Relaxed structures: Al0.25Ga0.75N/In0.25Ga0.75N on GaN(10−10)

Each layer is strained to the substrate's lattice, and an alloy is one quasirandom cell.

A superlattice of the two layers (Al8Ga48In8N64), relaxed in r2SCAN:
128
Lattice="10.362 0 0 0 6.364 0 0 0 22.4654" pbc="T T T"
N 0.636 1.54 0.918
Ga 3.868 1.571 0.911
N 5.84 1.65 0.903
Ga 9.044 1.589 0.86
N 0.678 4.827 0.933
Ga 3.826 4.807 0.949
Ga 9.092 4.78 0.885
N 5.771 4.745 1.097
Al 1.286 0.012 1.828
N 8.392 0.002 1.782
Ga 1.274 3.174 1.793
N 3.219 3.173 1.806
N 8.358 3.188 1.766
N 3.189 0.022 1.895
Ga 6.439 0.033 1.86
Al 6.448 3.175 1.858
N 0.645 0.005 3.601
Ga 9.05 0.009 3.622
N 0.625 3.179 3.625
Ga 3.887 3.176 3.635
Ga 9.027 3.176 3.616
Al 3.866 0.011 3.655
N 5.772 0.055 3.69
N 5.858 3.132 3.65
Ga 1.287 1.591 4.538
N 3.247 1.565 4.534
N 8.354 1.588 4.536
Ga 1.288 4.775 4.53
N 3.259 4.804 4.52
Ga 6.448 4.78 4.541
N 8.408 4.778 4.531
Al 6.447 1.588 4.568
N 0.654 1.623 6.379
Ga 3.883 1.593 6.374
N 5.855 1.559 6.361
Ga 9.049 1.59 6.366
N 0.664 4.74 6.377
Ga 3.875 4.77 6.372
N 5.836 4.806 6.387
Ga 9.058 4.774 6.37
Ga 1.279 0.001 7.276
N 3.231 0.001 7.278
Al 6.464 0.002 7.259
N 8.372 -0.001 7.28
Al 1.29 3.18 7.253
N 3.206 3.18 7.303
Ga 6.456 3.182 7.278
N 8.407 3.182 7.282
N 0.651 3.18 9.015
N 5.863 6.33 9.037
Al 3.876 3.183 9.078
N 5.782 3.214 9.114
Ga 9.06 3.185 9.115
N 0.637 6.361 9.115
Ga 3.895 6.359 9.105
Ga 9.039 6.358 9.124
Ga 1.295 1.618 9.983
N 3.263 1.636 9.976
Ga 6.455 1.579 9.977
N 8.411 1.598 10.047
Ga 1.295 4.741 9.98
N 3.252 4.723 9.974
Al 6.452 4.783 9.96
N 8.356 4.762 10.038
N 5.829 4.867 11.707
N 5.819 1.491 11.795
Ga 3.887 1.602 11.826
N 0.632 1.704 11.791
N 0.621 4.651 11.782
Ga 3.896 4.757 11.813
Ga 9.071 1.607 11.887
Ga 9.062 4.746 11.87
N 3.327 6.357 12.68
Ga 1.298 3.182 12.83
In 6.452 3.204 12.822
Ga 6.519 6.335 12.753
In 1.236 6.355 12.826
N 3.27 3.184 12.85
N 8.563 3.179 12.904
N 8.494 6.356 12.853
N 5.999 6.253 14.614
N 0.719 3.186 14.727
In 3.892 6.342 14.702
Ga 3.797 3.197 14.773
Ga 9.146 3.188 14.758
N 5.711 3.291 14.772
Ga 9.066 6.342 14.763
N 0.644 6.352 14.847
Ga 1.266 1.591 15.739
In 6.499 1.605 15.716
N 8.607 1.598 15.736
N 8.455 4.747 15.733
Ga 6.505 4.753 15.704
N 3.206 1.657 15.785
N 3.179 4.701 15.803
Ga 1.264 4.766 15.75
N 5.839 4.694 17.533
N 0.661 1.499 17.571
Ga 3.85 1.601 17.622
Ga 9.11 1.572 17.621
Ga 3.893 4.763 17.599
Ga 9.064 4.783 17.606
N 0.615 4.867 17.561
N 5.766 1.676 17.666
N 3.324 3.197 18.517
In 1.238 3.194 18.648
Ga 6.514 3.181 18.567
N 8.491 3.176 18.593
Ga 1.304 6.356 18.579
N 3.27 6.352 18.615
N 8.561 6.363 18.618
In 6.449 6.357 18.675
N 6.001 3.11 20.429
N 0.712 0.004 20.471
Ga 3.789 0.014 20.54
Ga 9.14 0.008 20.48
In 3.893 3.17 20.527
Ga 9.054 3.169 20.511
N 5.707 0.103 20.63
N 0.634 3.174 20.677
Ga 1.251 1.557 21.533
Ga 6.499 1.6 21.509
N 8.451 1.564 21.454
Ga 1.253 4.804 21.53
N 8.604 4.794 21.464
N 3.169 1.504 21.578
In 6.497 4.788 21.584
N 3.197 4.864 21.576
